Relaxed surfaces of CsAsS6 (Pmn21)

Miller indices refer to the conventional cell with roughly a = 7.5 Å, b = 8.1 Å, c = 7.5 Å. A slab's termination, or an adsorbate's site, needn't be the most stable one. Unless it was free, the lattice is the bulk crystal's, which may come from another functional.

A (112) slab (8 As, 8 Cs and 48 S atoms), relaxed in r2SCAN+rVV10 with the first 24 atoms held:
64
Lattice="11.0835 0 0 -0.8894 13.343 0 0 0 29.4824" pbc="T T F"
S 7.907 6.299 12.414
S 8.112 12.475 12.75
S 4.101 5.461 13.114
S 5.846 0.198 13.404
S 8.748 9.393 13.517
Cs 0.299 6.597 13.724
S 9.531 11.294 13.682
S 5.52 4.157 13.865
S 5.725 10.333 14.201
S 10.87 1.44 14.385
As 7.114 5.729 14.538
As 6.518 12.516 14.46
S 1.201 2.858 14.877
S 7.334 9.323 15.017
Cs 2.249 11.438 14.963
S 8.675 4.369 15.097
S 2.81 1.726 15.512
S 3.015 7.901 15.848
S 10.088 0.887 16.212
S -0.14 8.967 16.501
S 3.651 4.819 16.615
Cs 6.286 2.023 16.821
S 4.433 6.72 16.779
S -0.466 12.927 16.962
S 9.96 9.924 7.616
S 0.282 11.405 7.847
S 1.81 10.502 8.912
Cs 1.928 6.84 9.265
S 9.031 9.751 9.448
S 3.099 3.469 9.517
S 4.16 0.438 9.753
S 4.807 2.389 9.922
S 10.373 8.719 10.626
Cs 5.346 10.987 10.88
S 0.21 4.299 10.984
As 0.842 10.437 11.05
S 1.201 0.948 11.062
S 4.884 6.006 11.281
S 3.043 0.13 11.471
As 1.927 3.135 11.542
S 6.315 7.424 11.728
S 2.357 9.193 11.932
Cs 8.28 2.665 12.071
S 0.618 5.757 17.281
As 1.408 7.922 17.557
S 4.922 10.217 17.552
As 2.07 1.111 17.67
S 6.314 11.684 17.973
S 2.707 13.008 18.038
S 2.224 4.733 18.093
Cs 8.21 6.933 18.107
S 7.912 10.572 18.677
S 8.978 3.455 18.938
S 5.882 4.465 19.232
S 4.222 9.663 19.411
S 9.642 0.406 19.766
S 10.439 2.314 19.848
Cs 0.296 10.876 19.832
S 5.608 8.35 20.173
S 6.568 1.36 20.387
As 7.296 3.583 20.567
As 7.262 9.911 20.834
S 8.951 8.63 21.05
S 8.176 0.381 21.219

A (112) slab (12 As, 12 Cs and 72 S atoms), relaxed in r2SCAN+rVV10 with the first 24 atoms held:
96
Lattice="11.0835 0 0 -0.8894 13.343 0 0 0 35.6775" pbc="T T F"
S 2.81 1.726 15.512
S 3.015 7.901 15.848
S 10.088 0.887 16.212
S -0.14 8.967 16.501
S 3.651 4.819 16.615
Cs 6.286 2.023 16.821
S 4.433 6.72 16.779
S -0.466 12.927 16.962
S 0.628 5.759 17.298
S 4.884 10.209 17.483
As 2.017 1.156 17.635
As 1.421 7.943 17.557
S 6.298 11.627 17.974
S 2.237 4.749 18.114
Cs 8.236 6.865 18.06
S 2.689 13.138 18.195
S 7.907 10.495 18.609
S 9.001 3.327 18.945
S 4.101 9.656 19.309
S 5.846 4.393 19.599
S 9.638 0.245 19.712
S 10.42 2.147 19.877
Cs 0.299 10.792 19.919
S 5.52 8.353 20.06
S -0.056 9.92 6.866
S 1.483 11.184 7.363
S 9.627 10.173 8.354
S 2.443 10.196 8.909
Cs 1.728 6.66 9.362
S 3.092 3.323 9.499
S 4.911 2.415 9.834
S 4.451 0.403 9.862
S 10.318 9.083 9.963
S 5.274 6.087 10.44
As 0.95 10.529 10.706
S 6.875 7.322 10.872
S 0.234 4.013 11.174
Cs 5.26 10.655 11.234
S 1.579 0.833 11.404
As 2.118 3.104 11.648
S 3.493 0.139 11.685
S 1.993 9.16 11.997
S 8.044 6.182 12.134
Cs 8.081 2.538 12.206
S 4.179 6.003 12.196
S 8.226 12.288 12.664
S 9.214 9.26 13.138
S 9.915 11.198 13.16
S 5.132 4.6 13.364
S 5.275 13.126 13.85
Cs 0.312 6.434 13.9
As 6.794 6.08 14.143
S 10.86 1.449 14.387
S 6.281 9.853 14.43
As 6.977 12.081 14.666
S 1.213 2.858 14.853
S 8.151 9.09 14.898
S 8.157 4.696 15.044
Cs 2.224 11.411 15.085
S 6.606 1.187 20.37
S -0.227 5.66 20.574
As 7.397 3.364 20.665
As 7.134 9.892 20.756
S 1.21 7.073 21.03
S 8.206 0.172 21.194
Cs 3.154 2.287 21.236
S 8.7 8.515 21.189
S 2.826 5.945 21.649
S 2.965 12.14 22.104
S 10.088 5.121 22.41
S -0.138 13.217 22.613
S 3.569 9.046 22.778
S 4.397 10.928 22.981
S 0.444 3.839 23.145
Cs 6.318 6.183 23.156
S 0.541 10.004 23.461
S 5.805 1.094 23.756
As 2.089 5.371 23.826
As 1.337 12.162 23.769
S 7.184 2.569 24.182
S 3.594 3.914 24.246
S 2.144 8.964 24.257
Cs 8.177 11.187 24.269
S 8.794 1.471 24.876
S 8.968 7.714 25.142
S 5.879 8.711 25.454
S 5.103 0.532 25.613
Cs 1.175 1.798 26.027
S 9.65 4.669 25.964
S 10.451 6.576 26.019
S 5.613 12.577 26.377
S 6.589 5.619 26.672
As 7.306 7.857 26.792
As 8.157 0.798 27.031
S 8.958 12.857 27.223
S 8.226 4.652 27.459

A (110) slab (4 As, 4 Cs and 24 S atoms), relaxed in r2SCAN+rVV10 with the first 12 atoms held:
32
Lattice="7.4821 0 0 0 11.0835 0 0 0 27.6775" pbc="T T F"
S 3.439 10.66 12.071
Cs 0.949 7.945 12.182
S 4.578 7.506 12.587
S 7.18 4.469 12.67
S 6.087 1.446 13.065
S 3.548 3.896 13.714
S 7.289 2.86 13.964
S 2.345 5.311 14.612
S 3.439 2.287 15.008
S 0.837 10.334 15.091
Cs 4.69 9.895 15.496
S 7.18 7.179 15.607
S 3.511 9.836 8.161
S 2.344 0.199 9.043
S 3.407 8.251 9.486
S 0.711 5.383 9.64
S 7.136 2.121 10.039
Cs 4.625 4.807 10.138
S 3.521 0.973 10.544
As 1.087 3.741 10.948
As 4.858 9.051 11.127
S 7.274 0.715 11.544
S 3.533 6.041 16.133
As 1.117 8.789 16.551
As 4.828 3.015 16.73
S 7.262 5.783 17.133
Cs 0.884 1.95 17.539
S 3.395 4.636 17.639
S 4.452 1.373 18.038
S 7.148 9.588 18.192
S 6.085 6.557 18.634
S 7.253 8.004 19.517

A (100) slab (4 As, 4 Cs and 24 S atoms), relaxed in r2SCAN+rVV10 with the first 12 atoms held:
32
Lattice="7.4821 0 0 0 8.1456 0 0 0 31.1743" pbc="T T F"
Cs 0.949 0.407 13.708
As 4.877 1.934 13.708
S 2.345 4.968 13.708
S 4.578 7.955 13.708
S 3.548 4.538 15.328
S 3.439 2.478 15.468
S 7.18 5.668 15.706
S 7.289 3.608 15.847
S 0.837 0.191 17.466
S 6.087 3.177 17.466
As 1.136 6.212 17.466
Cs 4.69 7.739 17.466
S 6.9 3.734 7.847
S 7.059 5.784 8.011
S 5.79 3.145 9.477
As 1.166 5.913 9.733
Cs 4.789 7.646 10.13
S 1.048 8.002 10.175
S 7.132 3.193 11.048
S 7.275 5.21 11.482
S 3.423 2.478 11.95
S 3.544 4.536 12.088
S 7.286 3.61 19.087
S 7.164 5.668 19.225
S 3.534 2.935 19.693
S 3.391 4.952 20.126
S 4.789 0.144 20.999
Cs 1.048 0.5 21.044
As 4.907 2.233 21.442
S 2.049 5.001 21.697
S 3.318 2.361 23.163
S 3.159 4.412 23.328

A (100) slab (6 As, 6 Cs and 36 S atoms), relaxed in r2SCAN+rVV10 with the first 12 atoms held:
48
Lattice="7.4821 0 0 0 8.1456 0 0 0 38.6906" pbc="T T F"
S 0.837 0.191 17.466
S 6.087 3.177 17.466
As 1.136 6.212 17.466
Cs 4.69 7.739 17.466
S 7.289 3.608 19.086
S 7.18 5.668 19.226
S 3.439 2.478 19.464
S 3.548 4.538 19.605
Cs 0.949 0.407 21.224
As 4.877 1.934 21.224
S 2.345 4.968 21.224
S 4.578 7.955 21.224
S 6.673 3.714 7.646
S 6.915 5.734 7.986
S 5.581 3.019 9.246
As 1.056 5.658 9.683
Cs 4.761 7.533 10.224
S 1.03 7.715 10.273
S 6.961 2.906 10.783
S 7.156 4.871 11.395
S 3.306 2.434 11.883
S 3.378 4.495 11.946
As 4.877 2.058 13.592
S 2.242 4.98 13.595
Cs 0.963 0.397 13.759
S 4.704 8.071 13.792
S 3.536 4.675 15.176
S 3.509 2.617 15.392
S 7.173 5.664 15.707
S 7.286 3.604 15.844
S 3.545 4.541 22.847
S 3.432 2.481 22.984
S 7.25 5.529 23.299
S 7.277 3.471 23.515
S 0.963 0.075 24.899
Cs 4.704 7.748 24.931
S 5.983 3.166 25.095
As 1.136 6.088 25.098
S 7.119 3.651 26.745
S 7.047 5.712 26.807
S 3.415 3.274 27.295
S 3.22 5.239 27.907
S 4.771 0.43 28.418
Cs 1.02 0.612 28.466
As 4.797 2.488 29.008
S 1.84 5.126 29.444
S 3.174 2.412 30.705
S 2.932 4.431 31.045

A (010) slab (4 As, 4 Cs and 24 S atoms), relaxed in r2SCAN+rVV10:
32
Lattice="7.4821 0 0 0 7.5162 0 0 0 34.4623" pbc="T T F"
S 1.845 3.758 8.522
S 3.086 2.126 8.665
S 3.086 5.39 8.665
S 3.514 2.004 10.686
S 3.514 5.513 10.686
As 5.012 3.758 10.975
Cs 1.137 3.758 12.787
S 0.896 0 12.956
S 4.946 3.758 13.126
Cs 4.771 0 13.55
As 1.206 0 15.072
S 7.26 1.764 15.644
S 7.26 5.752 15.644
S 2.483 3.758 16.304
S 3.671 2.136 16.762
S 3.671 5.381 16.762
S 7.412 1.623 17.7
S 7.412 5.894 17.7
S 6.224 0 18.158
S 3.519 1.994 18.819
S 3.519 5.522 18.819
As 4.947 3.758 19.39
Cs 1.03 3.758 20.912
S 1.205 0 21.336
S 4.637 3.758 21.506
Cs 4.878 0 21.675
As 1.271 0 23.487
S 7.255 1.755 23.777
S 7.255 5.762 23.777
S 6.827 1.632 25.797
S 6.827 5.884 25.797
S 5.586 0 25.94

A (123) slab (12 As, 12 Cs and 72 S atoms), relaxed in r2SCAN+rVV10 with the first 48 atoms held:
96
Lattice="13.3726 0 0 -3.4874 16.7381 0 0 0 31.0367" pbc="T T F"
S 0.546 6.957 12.422
S 5.256 15.092 12.614
S 4.518 7.103 12.864
S 3.509 11.61 13.045
S 9.527 3.531 13.183
S 10.666 6.561 13.308
Cs -1.372 10.038 13.429
S 11.372 2.671 13.513
As -0.58 5.688 13.736
Cs 6.562 1.169 13.838
As 5.981 5.562 13.839
S 1.688 14.14 13.927
S 2.272 10.224 13.952
S 1.451 2.131 14.33
S 9.552 5.2 14.395
S 8.42 9.682 14.396
S 9.694 12.827 14.469
S 4.519 4.224 14.66
S 0.294 12.973 14.911
S 2.772 0.743 15.092
S 5.303 9.401 15.23
S 6.442 12.431 15.355
Cs 7.776 15.908 15.475
S 7.148 8.541 15.559
As 8.568 11.558 15.782
Cs 2.338 7.039 15.884
As 1.756 11.432 15.886
S 0.951 3.272 15.974
S -1.953 16.094 15.999
S 10.599 8.001 16.376
S 5.327 11.07 16.441
S 4.196 15.552 16.443
S 8.957 1.959 16.516
S 0.295 10.094 16.707
S 12.929 2.105 16.957
S 11.92 6.613 17.138
S 1.078 15.271 17.276
S 5.705 1.563 17.401
Cs 7.039 5.04 17.522
S 2.923 14.411 17.606
As 7.83 0.69 17.829
As 1.019 0.564 17.932
Cs -1.887 12.909 17.931
S 10.683 5.226 18.045
S 10.099 9.142 18.02
S 6.374 13.871 18.423
S 4.59 0.202 18.488
S 3.459 4.684 18.489
S 10.157 1.057 7.916
S 7.953 16.283 8.456
S 10.004 2.27 9.57
S 6.796 15.059 9.665
Cs 3.16 15.399 9.709
S 6.408 7.124 10.197
S -0.259 14.569 10.169
S 10.028 13.744 10.594
S 8.691 1.261 10.808
S -1.43 13.015 10.841
S 7.689 5.685 10.92
S 4.263 0.864 11.126
S 0.851 0.114 11.373
Cs 2.775 4.133 11.57
As 6.675 16.36 11.61
S 5.896 8.257 11.838
S 6.437 4.349 11.882
Cs 7.09 12.024 12.003
As -0.495 16.088 11.965
S 9.835 15.151 12.101
S -0.756 3.821 12.332
S 2.177 12.988 12.29
S 4.787 7.787 18.559
S 9.367 15.987 18.64
S 8.706 7.957 18.978
S 7.754 12.512 19.14
S 0.352 4.439 19.375
S 1.58 7.445 19.508
Cs 2.9 10.963 19.55
S 2.191 3.54 19.649
Cs 10.742 2.014 19.814
As 3.676 6.527 19.893
As 10.116 6.379 20.007
S 6.541 11.165 20.135
S 5.876 14.959 20.108
S 0.593 13.598 20.286
S -0.625 10.571 20.537
S 0.403 6.126 20.57
S 8.591 5.016 20.66
S 4.468 13.846 21.111
S 9.651 10.287 21.404
S -2.557 13.347 21.488
S -1.878 9.387 21.671
Cs 6.667 8.035 21.849
As -0.389 12.51 21.836
As 5.92 12.265 22.111
S 4.54 10.727 22.637
S 9.715 11.988 22.573

A (123) slab (18 As, 18 Cs and 108 S atoms), relaxed in r2SCAN+rVV10 with the first 50 atoms held:
144
Lattice="13.3726 0 0 -3.4874 16.7381 0 0 0 37.1764" pbc="T T F"
Cs 7.776 15.908 15.475
S 7.148 8.541 15.559
As 8.568 11.558 15.782
Cs 2.338 7.039 15.884
As 1.756 11.432 15.886
S 0.951 3.272 15.974
S -1.953 16.094 15.999
S 10.599 8.001 16.376
S 5.327 11.07 16.441
S 4.196 15.552 16.443
S 8.957 1.959 16.516
S 0.295 10.094 16.707
S 12.929 2.105 16.957
S 11.92 6.613 17.138
S 1.078 15.271 17.276
S 5.705 1.563 17.401
Cs 7.039 5.04 17.522
S 2.923 14.411 17.606
As 7.83 0.69 17.829
As 1.019 0.564 17.932
Cs -1.887 12.909 17.931
S 10.683 5.226 18.045
S 10.099 9.142 18.02
S 6.374 13.871 18.423
S 4.59 0.202 18.488
S 3.459 4.684 18.489
S 4.732 7.829 18.562
S 9.443 15.964 18.754
S 8.704 7.975 19.004
S 7.695 12.483 19.185
S 0.341 4.403 19.323
S 1.48 7.433 19.448
Cs 2.814 10.91 19.568
S 2.186 3.543 19.652
As 3.606 6.561 19.875
Cs 10.748 2.041 19.978
As 10.167 6.435 19.979
S 6.458 11.096 20.092
S 5.875 15.013 20.067
S 5.637 3.003 20.469
S 0.365 6.073 20.534
S -0.766 10.554 20.536
S 0.507 13.699 20.609
S 8.705 5.096 20.8
S 4.48 13.845 21.05
S 6.958 1.615 21.231
S 9.489 10.274 21.369
S -2.744 13.303 21.494
Cs 2.077 0.042 21.615
S 11.334 9.413 21.699
S 9.814 0.564 7.384
S 7.683 15.888 8.006
S 9.896 2.062 8.79
S 6.711 14.932 9.566
S 6.26 6.995 9.823
Cs 3.151 15.438 9.788
S -0.245 14.514 10.238
S 8.786 1.356 10.383
S 7.554 5.584 10.572
S 10.016 13.736 10.597
S -1.457 12.992 10.912
S 4.245 0.846 11.241
As 6.844 16.561 11.264
S 0.879 0.085 11.409
S 5.848 8.257 11.398
Cs 2.72 4.14 11.623
S 6.342 4.342 11.701
Cs 7.025 12.138 12.026
As -0.49 16.03 12.035
S 2.234 12.718 12.117
S 9.783 15.149 12.093
S 12.491 3.735 12.218
S 4.487 7.234 12.57
S 5.504 15.512 12.587
S 0.5 6.836 12.767
S 3.496 11.283 12.895
S 9.381 3.39 13.019
S 11.227 2.501 13.284
S 10.473 6.42 13.308
Cs -1.353 9.914 13.549
As 6.035 5.743 13.553
S 1.845 13.964 13.714
As -0.805 5.488 13.792
Cs 6.524 1.245 13.961
S 2.227 10.099 14.007
S 1.421 2.124 14.33
S 9.406 4.981 14.336
S 8.412 9.693 14.392
S 9.686 12.782 14.426
S 4.686 4.479 14.638
S 0.363 12.982 14.765
S 2.76 0.737 15.065
S 5.313 9.411 15.217
S 6.439 12.458 15.393
As -0.617 12.434 21.93
As 5.921 12.288 22.036
S 5.726 0.22 22.129
S 5.143 4.156 22.109
Cs 6.532 7.886 22.147
S 1.469 8.854 22.547
S 9.513 11.946 22.578
S -0.222 2.85 22.661
S 8.401 16.51 22.655
S 4.448 10.924 22.769
S 3.77 2.975 23.099
S 2.774 7.447 23.304
S 5.272 16.195 23.373
S 9.866 2.503 23.515
Cs 11.239 5.934 23.557
S 7.105 15.324 23.749
As 11.969 1.654 24.006
As 5.181 1.383 24.104
S 1.515 6.05 24.16
S 0.952 9.969 24.202
Cs 2.267 13.766 24.172
S 8.749 1.123 24.581
S -2.803 14.774 24.64
S 3.609 0.091 24.757
S 7.726 5.544 24.77
S 8.993 8.639 24.776
S -0.464 8.78 25.118
S -1.414 13.42 25.341
S 4.585 5.28 25.538
S 5.784 8.298 25.717
Cs 7.124 11.837 25.675
S 6.418 4.38 25.862
Cs 1.557 2.866 25.955
As 0.917 7.172 26.135
As 7.886 7.409 26.142
S 10.76 12.034 26.299
S 10.045 15.839 26.328
S 4.804 14.472 26.44
S -0.633 5.818 26.738
S 4.597 6.959 26.743
S 3.61 11.44 26.675
S 8.656 14.685 27.314
S 0.523 11.121 27.552
S 1.668 14.191 27.698
S 2.372 10.224 27.791
Cs 10.905 8.89 28.011
As 3.852 13.364 27.994
As 10.117 13.098 28.288
S 8.733 11.553 28.782
S 0.585 12.798 28.756

A (011) slab (4 As, 4 Cs and 24 S atoms), relaxed in r2SCAN+rVV10 with the first 10 atoms held:
32
Lattice="7.5162 0 0 0 11.0604 0 0 0 27.2529" pbc="T T F"
As 0 6.654 11.969
As 3.758 1.275 12.107
S 0 10.602 12.157
S 1.62 9.472 12.751
S 5.897 9.472 12.751
S 3.758 3.043 13.324
Cs 0 3.126 13.553
S 3.758 6.752 13.7
S 2.138 6.256 14.877
S 5.378 6.256 14.877
S 3.758 0.775 8.176
S 2.126 0.301 9.33
S 5.39 0.301 9.33
Cs 3.758 5.053 10.337
S 0 5.181 10.439
S 2.009 1.866 10.682
S 5.508 1.866 10.682
S 1.763 8.04 11.269
S 5.753 8.04 11.269
Cs 3.758 11.051 15.561
S 0 0.215 15.949
S 2.009 7.866 16.166
S 5.507 7.866 16.166
S 1.749 2.915 16.899
S 5.767 2.915 16.899
As 0 1.571 17.609
As 3.758 7.387 17.65
S 0 5.528 17.705
S 1.639 4.419 18.306
S 5.877 4.419 18.306
S 3.758 9.275 18.68
Cs 0 9.089 18.796

A (021) slab (6 As, 6 Cs and 36 S atoms), relaxed in r2SCAN+rVV10 with the first 23 atoms held:
48
Lattice="7.5162 0 0 0 17.0375 0 0 0 30.6702" pbc="T T F"
S 2.138 9.074 12.72
S 5.378 9.074 12.72
S 1.76 5.345 13.464
S 5.756 5.345 13.464
As 0 3.821 13.674
S 3.758 17.003 13.788
Cs 0 17.008 14.032
S 1.998 10.155 14.477
S 5.518 10.155 14.477
S 0 7.495 15.129
Cs 3.758 13.333 15.105
S 0 13.535 15.242
S 3.758 3.353 15.344
S 1.62 6.234 15.326
S 5.897 6.234 15.326
As 3.758 9.152 15.643
S 2.138 2.503 16.297
S 5.378 2.503 16.297
S 1.76 15.811 17.041
S 5.756 15.811 17.041
As 0 14.287 17.251
S 3.758 10.431 17.365
Cs 0 10.436 17.609
S 3.758 16.479 8.194
S 2.127 15.653 9.128
S 5.389 15.653 9.128
S 2.004 16.676 10.923
S 5.512 16.676 10.923
Cs 3.758 2.817 11.612
S 0 2.936 11.739
S 3.758 9.892 11.762
As 3.758 15.69 12.084
S 2.006 3.622 18.033
S 5.51 3.622 18.033
Cs 3.758 6.856 18.555
S 0 0.915 18.729
S 1.64 16.706 18.896
S 5.876 16.706 18.896
S 0 6.99 19.129
As 3.758 2.692 19.284
S 1.757 9.391 20.612
S 5.759 9.391 20.612
S 3.758 4.143 20.869
Cs 0 3.973 20.954
As 0 7.943 21.058
S 0 11.885 21.734
S 1.631 10.721 22.192
S 5.885 10.721 22.192

A (211) slab (8 As, 8 Cs and 48 S atoms), relaxed in r2SCAN+rVV10 with the first 25 atoms held:
64
Lattice="11.0604 0 0 0.9375 13.3397 0 0 0 30.2775" pbc="T T F"
S 4.41 10.611 12.773
Cs 11.057 7.337 13.129
S 5.293 0.72 13.165
S 9.472 3.649 13.202
S 6.256 5.697 13.971
As 6.654 2.089 14.099
S 10.602 2.245 14.205
As 7.274 8.874 14.177
S 1.194 12.075 14.4
S 7.847 6.703 14.827
S 9.042 9.879 14.862
Cs 3.126 3.398 14.991
S 2.785 13.238 15.023
S 1.691 10.19 15.075
S 8.029 0.527 15.163
S 2.967 7.062 15.36
S 9.472 1.824 15.878
Cs 5.995 11.889 16.233
S 11.292 5.272 16.27
S 4.41 8.201 16.307
S 1.194 10.249 17.076
As 1.593 6.642 17.204
As 1.275 0.087 17.282
S 5.541 6.797 17.31
S 6.256 3.287 17.504
S 0.791 3.104 7.329
S 1.033 1.186 8.034
S 2.051 4.238 8.52
S 2.994 11.361 9.052
Cs 3.042 7.752 9.152
S 11.064 1.173 9.821
S 4.515 12.379 10.015
S 11.248 9.657 10.166
Cs 4.768 2.707 10.419
As 0.916 4.276 10.589
As 1.585 11.085 10.933
S 5.543 10.936 11.073
S 1.28 2.058 11.176
S 6.25 7.501 11.243
S 2.55 5.177 11.653
S 7.849 8.647 11.874
S 6.709 5.616 11.959
S 2.833 9.497 12.066
Cs 9.176 12.115 12.132
S 8.049 2.493 12.226
S 3.042 1.155 17.819
S 2.772 11.251 17.952
S 7.85 4.471 18.098
S 6.79 1.422 18.233
S 2.963 5.082 18.243
Cs 9.156 8.003 18.195
S 8.958 11.621 18.537
S 4.42 6.359 18.973
S 6.267 9.792 18.992
Cs 11.088 2.99 19.268
S 10.443 12.646 19.555
S 6.406 1.549 20.25
As 7.388 11.129 20.23
As 7.54 4.75 20.438
S 11.414 11.171 20.617
S 9.457 5.608 20.749
S 8.019 2.537 21.06
S 8.668 9.536 21.362
S 10.132 10.741 22.168

A (211) slab (12 As, 12 Cs and 72 S atoms), relaxed in r2SCAN+rVV10 with the first 25 atoms held:
96
Lattice="11.0604 0 0 0.9375 13.3397 0 0 0 36.487" pbc="T T F"
S 9.472 1.824 15.878
Cs 5.995 11.889 16.233
S 11.292 5.272 16.27
S 4.41 8.201 16.307
S 1.194 10.249 17.076
As 1.593 6.642 17.204
As 1.275 0.087 17.282
S 5.541 6.797 17.31
S 6.256 3.287 17.504
S 2.785 11.255 17.931
S 3.043 1.091 17.967
S 7.847 4.451 18.128
Cs 9.125 7.95 18.096
S 6.752 1.403 18.179
S 2.967 5.079 18.268
S 8.966 11.615 18.465
S 4.41 6.376 18.983
Cs 11.057 3.102 19.338
S 6.23 9.824 19.374
S 10.409 12.753 19.411
S 6.256 1.462 20.18
As 7.592 11.194 20.308
As 7.274 4.639 20.387
S 11.54 11.35 20.414
S 1.194 7.84 20.609
S 0.698 3.068 7.281
S 0.932 1.103 7.837
S 1.856 4.141 8.623
S 2.901 11.114 8.995
S 4.604 12.273 9.046
S 10.847 0.919 9.547
Cs 3.109 7.583 9.918
S 5.958 11.195 10.184
S 6.707 7.56 10.281
Cs 4.416 2.372 10.385
As 0.58 3.999 10.605
S 6.806 5.591 10.917
S 0.938 1.735 11.045
S 11.636 9.817 11.014
As 2.055 11.359 11.196
S 7.912 8.581 11.608
S 2.135 4.797 11.861
S 5.258 11.41 12.125
S 8.074 2.525 12.183
S 3.687 10.092 12.296
Cs 9.146 12.062 12.285
S 5.721 5.575 12.69
S 9.581 3.583 13.134
S 5.236 0.959 13.353
Cs 10.795 7.222 13.43
As 6.687 8.567 13.638
As 6.705 2.349 14.093
S 7.014 6.292 14.119
S 10.614 2.135 14.185
S 1.175 12.045 14.358
S 8.293 9.458 14.742
S 2.783 13.184 14.96
S 1.63 10.151 15.071
S 7.9 0.706 15.171
Cs 3.087 3.386 15.18
S 2.989 7.056 15.321
S 7.849 2.464 21.026
S 9.064 5.655 20.964
S 1.696 5.955 21.301
S 2.759 9.019 21.263
S 8.959 9.626 21.338
Cs 4.119 12.535 21.359
S 2.904 2.846 21.658
S 10.395 10.915 22.071
S 0.255 1.046 22.4
S 4.431 3.947 22.527
Cs 6.018 7.776 22.634
S 1.222 6.044 23.304
As 1.553 2.367 23.498
S 5.525 2.489 23.506
As 2.213 9.167 23.549
S 7.21 12.354 23.779
S 3.945 10.278 24.108
S 2.814 7.006 24.189
S 7.856 0.223 24.347
Cs 9.144 3.754 24.341
S 2.944 0.808 24.523
S 7.78 10.503 24.51
S 8.994 7.35 24.809
S 4.419 2.099 25.19
S 6.283 5.518 25.257
Cs 0.93 12.086 25.433
S 10.478 8.352 25.849
As 7.437 6.817 26.503
S 7.406 10.63 26.531
As 7.57 0.519 26.68
S 9.49 1.391 26.942
S 11.462 6.851 26.86
S 9.008 11.649 27.322
S 8.723 5.194 27.583
S 10.196 6.373 28.409
